Relaxed point defects in Co4SnS8 (F-43m)

Each is one defect in a periodic cell, named by the atoms that it adds and removes. Nearby atoms may have rearranged, and its site needn't be the most stable one. Unless it was free, the lattice is the bulk crystal's, which may come from another functional.

In in place of one Sn atom (Co16InS32Sn3, charge +1, atomic moments summing to 1.8 μB), relaxed in r2SCAN:
52
Lattice="0 9.7417 0 -9.7417 0 0 0 0 9.7417" pbc="T T T"
In -0.01 9.731 0.008
S -3.803 1.039 1.043
S -1.041 3.794 1.04
S -8.703 5.939 1.044
S -5.949 8.7 1.04
Co -6.047 1.163 1.146
Co -8.578 3.694 1.146
Co -1.157 6.034 1.16
Co -3.708 8.584 1.16
S -8.329 1.413 1.4
S -6.257 3.483 1.39
S -3.481 6.261 1.394
S -1.41 8.332 1.411
S -6.259 1.395 3.473
S -8.347 3.483 3.474
S -1.395 6.26 3.481
S -3.482 8.346 3.481
Co -8.586 1.156 3.672
Co -6.031 3.711 3.706
Co -3.712 6.03 3.709
Co -1.16 8.582 3.708
S -1.043 1.038 3.804
S -3.825 3.826 3.823
S -5.915 5.917 3.823
S -8.704 8.699 3.805
Sn -4.869 0.002 4.866
Sn -9.74 4.873 4.868
S -8.694 1.047 5.916
S -5.916 3.826 5.915
S -3.825 5.916 5.915
S -1.04 8.701 5.948
Co -1.148 1.165 6.047
Co -3.709 3.71 6.032
Co -6.031 6.033 6.031
Co -8.575 8.593 6.048
S -3.476 1.394 6.259
S -1.391 3.484 6.256
S -8.347 6.266 6.26
S -6.257 8.35 6.257
S -1.401 1.413 8.328
S -3.476 3.482 8.346
S -6.259 6.266 8.347
S -8.329 8.341 8.328
Co -3.676 1.154 8.587
Co -1.147 3.694 8.575
Co -8.588 6.066 8.588
Co -6.047 8.594 8.576
S -5.921 1.047 8.691
S -8.694 3.82 8.691
S -1.043 5.938 8.702
S -3.803 8.699 8.702
Sn -4.865 4.871 9.738

In in place of one Sn atom (Co16InS32Sn3, atomic moments summing to 0.9 μB), loosely relaxed in r2SCAN:
52
Lattice="0 9.7417 0 -9.7417 0 0 0 0 9.7417" pbc="T T T"
Sn -4.861 4.873 0.002
In -9.736 9.739 0.011
S -3.814 1.033 1.041
S -1.036 3.803 1.047
S -5.936 8.697 1.042
S -8.696 5.939 1.052
Co -6.045 1.161 1.15
Co -8.57 3.709 1.161
Co -1.157 6.03 1.172
Co -3.709 8.565 1.155
S -8.342 1.396 1.398
S -6.258 3.48 1.389
S -3.478 6.254 1.396
S -1.403 8.335 1.402
S -6.265 1.394 3.477
S -8.351 3.492 3.48
S -1.398 6.261 3.485
S -3.487 8.342 3.476
Co -8.593 1.179 3.695
Co -6.032 3.71 3.705
Co -3.713 6.027 3.711
Co -1.174 8.582 3.707
S -1.047 1.043 3.807
S -3.824 3.822 3.821
S -5.918 5.917 3.823
S -8.704 8.705 3.82
Sn -0.004 4.881 4.869
Sn -4.87 9.737 4.858
S -8.699 1.046 5.917
S -5.915 3.827 5.915
S -3.827 5.917 5.919
S -1.049 8.698 5.928
Co -1.171 1.168 6.028
Co -3.708 3.708 6.03
Co -6.036 6.034 6.032
Co -8.58 8.583 6.045
S -3.485 1.388 6.254
S -1.392 3.481 6.26
S -8.352 6.259 6.268
S -6.261 8.35 6.26
S -1.402 1.4 8.334
S -3.477 3.471 8.345
S -8.348 8.343 8.337
S -6.255 6.257 8.351
Co -3.698 1.14 8.569
Co -1.146 3.688 8.579
Co -8.57 6.045 8.597
Co -6.046 8.578 8.576
S -5.928 1.045 8.694
S -8.691 3.814 8.696
S -1.04 5.921 8.704
S -3.814 8.689 8.694

In in place of one Sn atom (Co32InS64Sn7, charge -1), relaxed in r2SCAN:
104
Lattice="-9.7417 0 9.7417 0 9.7417 9.7417 -9.7417 9.7417 0" pbc="T T T"
In 0 0 0.001
Sn -4.871 4.871 -0.001
Co -6.031 3.71 3.711
Co -3.709 6.032 3.709
Co -10.91 8.573 3.709
Co -8.572 10.911 3.706
S -3.823 3.823 3.823
S -5.918 5.917 3.824
S -8.698 8.698 3.813
S -10.786 10.784 3.814
Sn -4.871 0 4.871
Sn -9.743 4.871 4.871
Sn 0.001 4.871 4.871
S -5.919 3.823 5.919
S -3.823 5.917 5.919
S -10.787 8.695 5.92
S -8.695 10.786 5.919
Co -3.711 3.71 6.031
Co -6.032 6.031 6.032
Co -8.58 8.58 6.022
Co -10.904 10.903 6.024
S -8.351 6.262 6.261
S -6.261 8.351 6.262
S -13.222 11.134 6.262
S -11.134 13.222 6.262
S -8.35 8.351 8.349
S -13.222 13.223 8.349
S -6.261 6.262 8.35
S -11.132 11.134 8.35
Co -10.91 3.708 8.574
Co -8.579 6.024 8.579
Co -15.775 8.573 8.574
Co -6.023 8.58 8.58
Co -13.458 10.904 8.58
Co -3.705 10.91 8.573
Co -10.903 13.46 8.581
Co -8.572 15.777 8.573
S -8.698 3.814 8.697
S -10.788 5.918 8.696
S -13.563 8.696 8.697
S -3.814 8.698 8.698
S -15.669 10.785 8.698
S -5.918 10.786 8.696
S -8.696 13.564 8.696
S -10.785 15.668 8.698
Sn -4.871 4.871 9.743
Sn -9.742 9.742 9.742
S -10.786 3.813 10.785
S -8.696 5.919 10.787
S -15.67 8.698 10.786
S -5.92 8.696 10.787
S -13.564 10.786 10.789
S -3.814 10.785 10.786
S -10.788 13.564 10.788
S -8.698 15.669 10.786
Co -8.574 3.708 10.909
Co -10.905 6.023 10.904
Co -13.461 8.58 10.903
Co -3.709 8.574 10.91
Co -15.777 10.91 10.91
Co -6.024 10.903 10.904
Co -8.58 13.46 10.903
Co -10.911 15.776 10.911
S -13.222 6.262 11.133
S -11.134 8.35 11.135
S -18.084 11.142 11.14
S -8.35 11.134 11.133
S -16.003 13.223 11.136
S -6.262 13.222 11.134
S -13.223 16.003 11.135
S -11.142 18.084 11.142
S -11.132 6.262 13.222
S -13.222 8.351 13.222
S -16.003 11.136 13.221
S -6.261 11.133 13.221
S -18.09 13.224 13.221
S -8.35 13.223 13.221
S -11.135 16.003 13.222
S -13.223 18.09 13.222
Co -10.904 8.58 13.461
Co -8.579 10.904 13.459
Co -15.772 13.452 13.453
Co -13.451 15.773 13.451
S -8.697 8.696 13.564
S -10.788 10.786 13.565
S -13.565 13.564 13.565
S -15.66 15.658 13.565
Sn -14.613 9.745 14.613
S -10.785 8.697 15.671
S -8.697 10.784 15.67
S -15.661 13.563 15.661
S -13.565 15.658 15.66
Co -8.573 8.574 15.774
Co -10.91 10.91 15.778
Co -13.453 13.452 15.772
Co -15.773 15.772 15.774
S -13.222 11.136 16.004
S -11.136 13.223 16.004
S -18.09 16.003 16.002
S -16.002 18.09 16.003
S -11.14 11.142 18.085
S -13.222 13.223 18.089
S -16.001 16.003 18.089
S -18.083 18.085 18.083

One Co vacancy (Co23S48Sn6, net moment 1 μB), relaxed in r2SCAN:
77
Lattice="9.7417 -4.8709 4.8709 -4.8709 4.8709 9.7417 -19.4835 4.8709 24.3544" pbc="T T T"
S -1.063 1.017 3.833
Co 1.161 -1.172 6.045
Co -1.181 1.134 6.039
S 3.487 -1.392 6.282
S -3.527 1.354 6.26
S -3.421 3.496 8.332
S 1.396 -1.396 8.36
S -1.427 1.338 8.352
Co 3.714 -1.165 8.583
Co -3.784 1.237 8.61
S -5.894 1.584 8.719
Sn 0.015 0.004 9.747
Sn -4.867 4.846 9.743
S 3.833 -1.049 10.793
Co -6.001 1.236 10.829
S -3.765 1.172 10.846
S -6.276 3.496 11.194
S -6.26 1.338 13.187
S -8.347 3.445 13.225
Co -1.145 -1.164 13.474
Co 1.178 1.157 13.465
Co -6.034 3.682 13.463
S 1.062 -1.049 13.584
S -1.031 1.045 13.58
S -3.831 3.793 13.576
Sn -4.867 0.003 14.629
S -1.038 -1.05 15.679
S 1.057 1.039 15.677
S -5.924 3.795 15.675
Co 1.169 -1.174 15.788
Co -1.154 1.161 15.788
S -3.471 1.391 16.016
S -11.152 3.447 15.966
S -1.388 1.4 18.095
S -13.259 3.447 18.074
Co -3.703 1.159 18.332
S -5.913 1.042 18.448
S -9.078 3.941 18.647
Sn -14.629 4.8 19.428
Sn -0.059 -0.07 19.466
S -10.578 3.941 20.148
S -3.819 1.022 20.54
Co -3.714 -1.188 20.643
Co -6.028 1.158 20.657
Co -8.474 3.775 20.75
S -13.221 6.224 20.83
S -8.348 1.403 20.876
S -6.228 3.48 20.903
S -6.263 1.395 22.971
S -8.323 3.482 22.994
Co -8.573 1.16 23.193
Co -15.763 3.682 23.19
Co -13.444 6.003 23.175
S -13.551 3.793 23.302
S -15.65 5.887 23.291
S -8.682 1.035 25.402
S -15.65 3.792 25.393
S -13.57 5.901 25.385
Co -10.891 1.157 25.52
Co -13.439 3.696 25.516
Co -15.78 6.001 25.503
S -18.093 6.24 25.745
S -11.124 3.471 25.751
S -11.12 1.381 27.839
S -13.199 3.473 27.843
S -16.031 6.153 27.806
Co -10.892 3.702 28.072
Co -18.334 6.002 28.059
S -8.687 3.817 28.174
Sn -14.635 4.861 29.198
S -10.795 3.817 30.276
S -18.455 5.904 30.268
S -20.875 8.315 30.617
S -13.562 3.821 33.047
S -15.653 5.92 33.051
Co -13.445 3.693 35.254
S -18.078 6.259 35.499
